Relaxed structures from a DFT study of interstitial H near the interface of amorphous Al2O3 on β-Ga2O3(-201)

They can include metastable forms and reference structures, such as a clean host or a free molecule. Learned potentials proposed many of the starting structures, and made any amorphous part.

A periodic cell (Al96Ga120HO324, net moment 1 μB), relaxed in HSE06:
541
Lattice="10.9108 10.5813 0 -10.2616 10.5813 0 0 0 25.3893" pbc="T T T"
Al 0.46 9.938 0.023
Al 0.786 20.521 0.027
Ga -4.618 8.688 0.117
Ga 5.974 8.699 0.122
Ga 3.72 6.63 0.188
Ga 3.995 17.245 0.217
Ga -0.712 2.257 0.354
Ga 1.671 4.248 0.428
Ga -2.427 10.73 0.422
Ga 8.16 10.735 0.423
Ga -0.387 12.836 0.354
Ga 2.009 14.819 0.44
O -5.143 6.948 0.771
O 5.462 6.984 0.828
O 3.696 15.441 0.816
O 3.348 4.85 0.857
O -2.979 9.08 1.023
O 7.611 9.088 1.031
O 0.984 2.676 1.075
O 0.381 5.52 1.074
O -5.824 9.955 1.104
O 4.765 9.966 1.104
O 1.311 13.25 1.076
O 0.723 16.099 1.071
O -2.204 6.138 1.166
O -0.666 11.049 1.173
O 9.92 11.053 1.174
O -6.379 12.489 1.242
O 4.207 12.497 1.24
O -4.057 14.601 1.162
O 6.529 14.601 1.159
O -1.866 16.719 1.174
O 2.634 7.67 1.268
O -0.093 8.492 1.31
O -8.74 10.431 1.32
O 1.849 10.422 1.314
O -3.611 12.018 1.261
O 6.977 12.022 1.262
O 2.935 18.276 1.293
O 0.227 19.078 1.318
O -1.772 3.39 1.415
O -1.445 13.968 1.418
Ga -4.135 5.893 2.011
Ga -3.801 16.476 2.034
Ga 3.221 9.264 2.145
Ga -5.928 14.343 2.096
Ga 4.662 14.348 2.081
Ga 1.053 7.185 2.229
Ga -1.895 8.027 2.183
Ga -7.372 9.28 2.165
Ga -8.189 12.189 2.23
Ga 2.402 12.182 2.23
Ga -1.57 18.616 2.188
Ga 1.364 17.775 2.254
Ga -5.195 11.376 2.417
Ga 5.39 11.38 2.418
Ga -1.206 4.953 2.478
Ga -2.993 13.485 2.48
Ga 7.594 13.487 2.479
Ga -0.88 15.532 2.48
Ga 0.263 10.105 2.623
Ga 0.583 20.695 2.628
O 4.939 5.314 3.127
O -3.473 7.37 3.142
O 5.259 15.9 3.113
O 2.761 3.206 3.172
O 7.128 7.371 3.163
O 3.083 13.8 3.153
O -0.693 6.72 3.259
O -6.946 10.968 3.299
O 3.64 10.971 3.297
O -4.756 13.108 3.336
O 5.829 13.111 3.335
O -0.363 17.3 3.266
O -2.919 4.64 3.362
O 2.074 6.032 3.431
O -6.298 8.189 3.419
O 4.289 8.191 3.421
O 1.491 8.828 3.403
O -1.33 9.457 3.441
O 9.256 9.461 3.449
O -2.595 15.223 3.363
O 2.4 16.614 3.432
O 1.809 19.418 3.415
O 0.62 1.085 3.479
O -4.129 10.258 3.507
O 6.455 10.261 3.509
O 0.946 11.66 3.476
O -0.064 3.932 3.571
O -1.937 12.35 3.6
O 8.649 12.352 3.601
O 0.262 14.51 3.571
Ga 3.784 6.5 3.954
Ga -4.6 8.54 4.013
Ga 5.987 8.542 4.015
Ga 4.11 17.08 3.957
Ga 1.658 4.36 4.07
Ga -0.253 12.846 4.148
Ga 1.984 14.942 4.07
Ga -0.58 2.27 4.151
Ga -2.467 10.686 4.154
Ga 8.117 10.69 4.157
Ga -0.823 6.879 5.131
Ga -0.5 17.462 5.138
Ga -3.019 4.766 5.211
Ga 1.39 8.95 5.245
Ga -7.062 11.101 5.158
Ga 3.525 11.099 5.154
Ga -4.877 13.227 5.197
Ga 5.709 13.227 5.196
Ga -2.695 15.348 5.214
Ga 1.712 19.534 5.255
O -1.314 5.206 5.725
O 0.857 7.276 5.738
O -7.512 9.43 5.748
O 3.073 9.43 5.746
O -5.361 11.538 5.713
O 5.225 11.539 5.714
O -3.181 13.661 5.748
O -0.99 15.786 5.725
O 1.183 17.858 5.741
O 7.405 13.662 5.75
O 1.504 4.484 5.936
O 3.676 6.601 5.864
O -4.715 8.704 5.897
O 5.871 8.706 5.899
O 1.828 15.065 5.935
O 4.001 17.182 5.865
O -0.708 2.388 6
O -4.166 5.955 5.959
O -1.966 8.05 5.957
O 0.219 10.159 5.99
O -2.567 10.835 5.995
O 8.018 10.837 5.998
O -8.19 12.289 5.978
O 2.397 12.29 5.974
O -0.382 12.967 5.997
O -6.026 14.416 5.956
O 4.56 14.417 5.953
O -3.841 16.537 5.962
O -1.641 18.632 5.962
O 0.541 20.743 5.996
Ga 4.858 5.382 6.948
Ga -6.481 8.351 6.942
Ga 4.104 8.351 6.941
Ga 5.183 15.963 6.947
Ga 0.509 1.135 6.991
Ga 2.686 3.251 6.978
Ga -0.292 4.143 6.989
Ga 1.906 6.232 6.957
Ga -3.526 7.489 6.96
Ga 7.059 7.49 6.963
Ga -1.346 9.586 6.987
Ga 9.238 9.588 6.992
Ga -4.325 10.482 6.974
Ga 6.26 10.483 6.976
Ga 0.835 11.713 6.987
Ga -2.15 12.608 7.014
Ga 8.435 12.609 7.017
Ga 3.01 13.832 6.977
Ga 0.034 14.723 6.989
Ga 2.231 16.813 6.959
O 2.528 7.784 7.948
O 2.853 18.365 7.949
O 0.921 2.904 7.998
O -1.855 3.578 8.007
O 3.109 5.027 7.99
O 0.35 5.665 7.997
O -5.305 7.127 7.978
O 5.28 7.128 7.979
O -3.124 9.231 7.992
O 7.462 9.232 7.994
O -5.869 9.896 7.971
O 4.716 9.896 7.971
O -0.942 11.36 8.005
O 9.643 11.362 8.009
O -3.715 12.03 7.997
O 6.87 12.031 7.999
O 1.246 13.485 7.996
O -1.53 14.158 8.005
O 3.434 15.608 7.99
O 0.674 16.245 7.997
O -2.496 6.424 8.22
O -0.31 8.523 8.223
O -8.713 10.644 8.224
O 1.872 10.645 8.221
O -6.533 12.771 8.214
O 4.053 12.771 8.213
O -4.363 14.901 8.218
O 6.222 14.901 8.218
O -2.171 17.005 8.222
O 0.015 19.104 8.226
Ga -3.006 4.763 8.806
Ga -0.803 6.849 8.794
Ga 1.387 8.961 8.773
Ga -7.017 11.087 8.764
Ga 3.569 11.088 8.763
Ga -4.853 13.228 8.792
Ga 5.732 13.228 8.792
Ga -2.681 15.344 8.806
Ga -0.478 17.43 8.795
Ga 1.712 19.542 8.775
Ga -5.407 7.249 9.846
Ga 5.179 7.25 9.847
Ga 0.797 3.04 9.858
Ga 2.989 5.149 9.861
Ga -3.23 9.359 9.856
Ga 7.356 9.359 9.858
Ga -1.058 11.488 9.863
Ga 9.528 11.488 9.866
Ga 1.122 13.622 9.857
Ga 3.313 15.73 9.861
O 0.314 1.354 10.406
O 2.498 3.466 10.403
O 4.68 5.583 10.431
O -3.717 7.682 10.421
O 6.869 7.681 10.422
O -1.541 9.805 10.412
O 9.045 9.805 10.414
O 0.639 11.936 10.404
O 2.822 14.048 10.402
O 5.005 16.165 10.431
O -0.361 4.232 10.638
O -6.57 8.432 10.626
O 4.016 8.432 10.626
O 1.265 9.085 10.633
O -4.39 10.565 10.618
O 6.196 10.565 10.619
O -7.13 11.213 10.625
O 3.455 11.213 10.625
O -2.214 12.686 10.64
O 8.372 12.686 10.641
O -0.036 14.813 10.638
O 1.59 19.666 10.635
O -3.105 4.888 10.673
O 1.838 6.332 10.673
O -0.909 6.986 10.66
O -4.958 13.347 10.656
O 5.627 13.348 10.656
O -2.78 15.469 10.673
O 2.163 16.914 10.673
O -0.584 17.566 10.662
Ga -5.938 9.98 11.625
Ga 4.647 9.981 11.626
Ga -8.903 10.858 11.628
Ga 1.683 10.859 11.627
Ga -3.774 12.105 11.647
Ga 6.811 12.106 11.648
Ga -1.914 3.653 11.658
Ga 0.264 5.762 11.686
Ga -2.691 6.63 11.711
Ga 2.462 7.87 11.664
Ga -0.496 8.734 11.665
Ga -6.723 12.99 11.664
Ga 3.862 12.99 11.664
Ga -1.589 14.234 11.658
Ga -4.557 15.109 11.711
Ga 6.029 15.109 11.711
Ga 0.589 16.343 11.687
Ga -2.366 17.211 11.713
Ga 2.787 18.451 11.665
Ga -0.172 19.314 11.667
O 0.119 10.291 12.619
O -8.276 12.393 12.63
O 2.31 12.393 12.63
O 0.444 20.872 12.62
O -4.262 6.071 12.698
O -2.06 8.179 12.656
O -7.708 9.61 12.668
O 2.878 9.61 12.668
O -5.527 11.754 12.716
O 5.059 11.754 12.716
O -3.329 13.88 12.738
O 7.257 13.88 12.738
O -6.134 14.542 12.658
O 4.452 14.543 12.657
O -3.937 16.651 12.698
O -1.736 18.76 12.658
O -0.871 2.58 12.837
O -1.464 5.418 12.773
O 0.685 7.539 12.786
O -4.901 8.913 12.838
O 5.685 8.913 12.838
O -2.739 11.029 12.842
O 7.847 11.029 12.842
O -0.546 13.162 12.838
O -1.139 15.998 12.774
O 1.01 18.12 12.788
O 1.3 4.678 12.858
O 1.625 15.26 12.858
O 3.466 6.845 12.956
O 3.791 17.426 12.956
Ga -1.041 11.483 13.35
Ga 9.545 11.483 13.35
Ga 0.824 3 13.39
Ga -3.218 9.354 13.415
Ga 7.368 9.353 13.416
Ga 1.148 13.581 13.391
Ga 2.968 5.15 13.457
Ga -5.422 7.273 13.464
Ga 5.164 7.272 13.465
Ga 3.293 15.731 13.458
Al -7.792 9.731 14.437
Al 2.794 9.733 14.436
Al -5.592 11.791 14.52
Al 4.995 11.79 14.52
Al -3.372 13.96 14.536
Al 7.215 13.96 14.536
Al -1.442 5.495 14.596
Al 0.561 7.646 14.6
Al -1.117 16.075 14.597
Al 0.885 18.225 14.602
O -6.136 10.153 14.94
O 4.45 10.152 14.94
O -3.964 12.34 15
O 6.622 12.34 14.999
O -2.038 3.876 15.073
O 0.192 5.978 15.116
O -8.964 10.823 15.145
O 1.622 10.824 15.145
O -1.714 14.456 15.076
O 0.516 16.558 15.117
O 0.739 2.904 15.216
O 2.162 8.24 15.159
O -1.174 11.562 15.187
O 9.412 11.561 15.186
O 1.064 13.487 15.218
O -4.591 15.109 15.213
O 5.995 15.108 15.212
O 2.486 18.82 15.16
O 2.88 5.04 15.264
O -2.566 6.675 15.317
O -5.239 7.373 15.309
O 5.347 7.373 15.31
O -3.318 9.492 15.256
O 7.268 9.491 15.257
O 3.205 15.621 15.265
O -2.241 17.256 15.318
O -0.6 8.758 15.402
O -6.733 12.887 15.364
O 3.854 12.887 15.363
O -0.275 19.338 15.403
Al -4.145 6.068 15.915
Al -3.821 16.65 15.917
Al -8.406 12.289 16.007
Al 2.181 12.29 16.008
Al -2.952 11.255 16.113
Al 7.634 11.257 16.114
Al -6.2 14.478 16.105
Al 4.387 14.477 16.106
Al -0.94 2.731 16.208
Al -5.019 9.054 16.164
Al 5.568 9.054 16.165
Al -0.086 10.357 16.174
Al 10.5 10.357 16.173
Al -0.614 13.312 16.21
Al 1.367 5.163 16.448
Al -2.127 8.298 16.428
Al 8.459 8.297 16.429
Al 1.692 15.742 16.449
Al 2.337 8.318 16.962
Al 2.66 18.898 16.963
O 0.109 1.373 17.121
O -4.621 10.708 17.058
O 5.965 10.707 17.057
O 0.434 11.954 17.122
O -2.288 12.839 17.064
O 8.298 12.843 17.058
O -0.095 4.172 17.181
O -1.867 10.208 17.237
O 8.718 10.209 17.238
O 0.229 14.753 17.184
O 1.503 6.791 17.345
O -3.834 8.084 17.339
O 6.752 8.082 17.34
O -6.639 9.046 17.253
O 3.948 9.046 17.254
O 1.827 17.371 17.346
O 2.662 4.192 17.435
O -3.66 5.253 17.392
O 2.986 14.769 17.434
O -3.334 15.833 17.393
O 1.037 9.461 17.453
O -7.66 11.612 17.545
O 2.928 11.611 17.546
O 1.361 20.042 17.453
O -1.28 7.195 17.706
O -5.167 14.105 17.671
O 5.42 14.102 17.67
O -0.954 17.777 17.708
Al -6.172 10.716 17.91
Al 4.416 10.717 17.912
Al -3.287 13.988 18.079
Al 7.299 13.986 18.081
Al -9.187 11.009 18.284
Al 1.401 11.009 18.284
Al -2.385 5.95 18.359
Al -2.058 16.53 18.361
Al 3.816 4.123 18.73
Al 0.324 7.422 18.689
Al 4.14 14.7 18.731
Al 0.65 18.002 18.692
Al -2.475 11.122 18.817
Al 8.112 11.116 18.819
Al -0.373 4.109 18.91
Al -0.047 14.689 18.913
O -2.124 4.26 18.969
O -1.799 14.84 18.972
Al -3.96 8.274 19.111
Al 6.626 8.271 19.113
O -3.643 12.504 19.167
O 6.947 12.497 19.163
O 0.11 5.747 19.553
O 2.101 7.907 19.626
O 0.434 16.328 19.557
O 2.427 18.488 19.626
O 4.174 5.567 19.671
O -3.111 6.807 19.721
O -5.666 8.342 19.709
O 4.921 8.341 19.712
O -3.045 9.636 19.704
O 7.543 9.631 19.707
O -5.901 11.023 19.661
O 4.69 11.023 19.662
O 4.495 16.144 19.67
O -2.786 17.386 19.723
O 0.45 2.874 19.856
O -0.287 8.588 19.919
O -1.132 11.271 19.896
O 9.455 11.266 19.896
O 0.778 13.459 19.861
O 0.039 19.166 19.923
O -9.106 10.759 19.953
O 1.479 10.76 19.954
O -6.783 13.524 20.001
O 3.804 13.521 20.002
Al 3.604 7.183 20.121
Al 3.931 17.759 20.118
Al -5.057 12.642 20.275
Al 5.537 12.646 20.277
Al 1.925 3.063 20.811
Al 1.226 9.108 20.842
Al -6.18 9.711 20.791
Al 4.414 9.714 20.795
Al 2.254 13.649 20.819
Al 1.552 19.688 20.843
Al -0.072 1.274 20.904
Al -1.532 9.607 20.863
Al 9.055 9.606 20.867
Al 0.255 11.858 20.904
O -4.476 14.298 20.988
O 6.127 14.297 20.975
Al 5.029 5.31 21.338
Al 0.315 5.82 21.3
Al 5.347 15.878 21.345
Al 0.642 16.399 21.305
Al -2.606 6.496 21.394
Al -2.278 17.08 21.397
O 1.659 4.656 21.657
O 1.982 15.24 21.669
O -1.355 5.236 21.835
O -6.499 6.863 21.801
O 4.084 6.861 21.805
O -7.677 9.427 21.763
O 2.912 9.428 21.763
O -1.03 15.817 21.838
O -1.947 8.032 21.917
O 0.006 10.242 21.917
O -1.618 18.612 21.924
O 0.334 20.822 21.919
O 1.561 1.827 21.953
O 0.893 7.319 21.998
O -4.859 12.049 21.971
O 5.725 12.052 21.973
O 1.883 12.409 21.956
O 1.222 17.897 22.004
O -4.184 6.24 22.076
O 6.403 6.243 22.076
O -5.054 9.319 22.081
O 5.543 9.317 22.081
O -1.099 2.208 22.243
O -0.778 12.79 22.243
O -2.447 10.536 22.331
O 8.142 10.539 22.33
Al -4.108 10.641 22.75
Al 6.481 10.647 22.75
O 4.283 4.417 22.785
Al -5.111 7.646 22.821
Al 5.475 7.648 22.837
Al -4.647 13.699 22.762
Al 5.925 13.713 22.763
O 4.606 14.989 22.768
Al -1.704 3.734 22.904
Al -1.377 14.317 22.906
Al 2.613 4.763 23.167
Al -1.003 11.226 23.216
Al 9.585 11.225 23.218
Al 2.965 15.343 23.168
O -3.401 3.693 23.493
O -3.077 14.274 23.494
Al -7.486 9.408 23.553
Al 3.094 9.418 23.555
Al 1.729 1.716 23.675
Al 0.953 7.373 23.73
Al -1.972 8.307 23.662
Al 2.051 12.306 23.678
Al 1.297 17.952 23.734
Al -1.64 18.882 23.67
O -3.679 7.977 23.981
O 6.915 7.969 23.992
O 2.055 3.402 24.145
O -7.214 11.112 24.099
O 3.368 11.12 24.102
O 2.37 13.995 24.148
H 4.678 5.533 24.199
O 2.121 6.107 24.216
O -0.746 7.05 24.239
O -6.326 8.158 24.183
O 4.268 8.191 24.188
O 2.515 16.717 24.213
O -0.402 17.627 24.244
O 1.517 8.951 24.255
O 1.849 19.531 24.263
O 0.234 1.026 24.36
O -0.847 4.158 24.41
O -1.175 9.731 24.403
O 9.415 9.729 24.405
O 0.556 11.609 24.359
O -4.996 12.997 24.407
O 5.59 12.996 24.408
O -0.525 14.737 24.414
O -4.402 10.499 24.501
O 6.192 10.501 24.502
O -2.005 12.254 24.686
O 8.585 12.254 24.684
Al -5.78 11.549 25.147
Al 4.808 11.552 25.146
Al 7.138 13.454 25.149
Al -3.448 13.452 25.155
Al -1.015 5.666 25.297
Al -0.68 16.245 25.303
